Relaxed crystal structures

LuCoP (Pnma), relaxed in r2SCAN:
{"group": "Pnma", "cell": {"a": 6.458, "b": 3.886, "c": 7.117}, "sites": [["Lu", "4c", 0.0073, 0.25, 0.1903], ["Co", "4c", 0.1512, 0.25, 0.5607], ["P", "4c", 0.2861, 0.25, 0.8919]]}
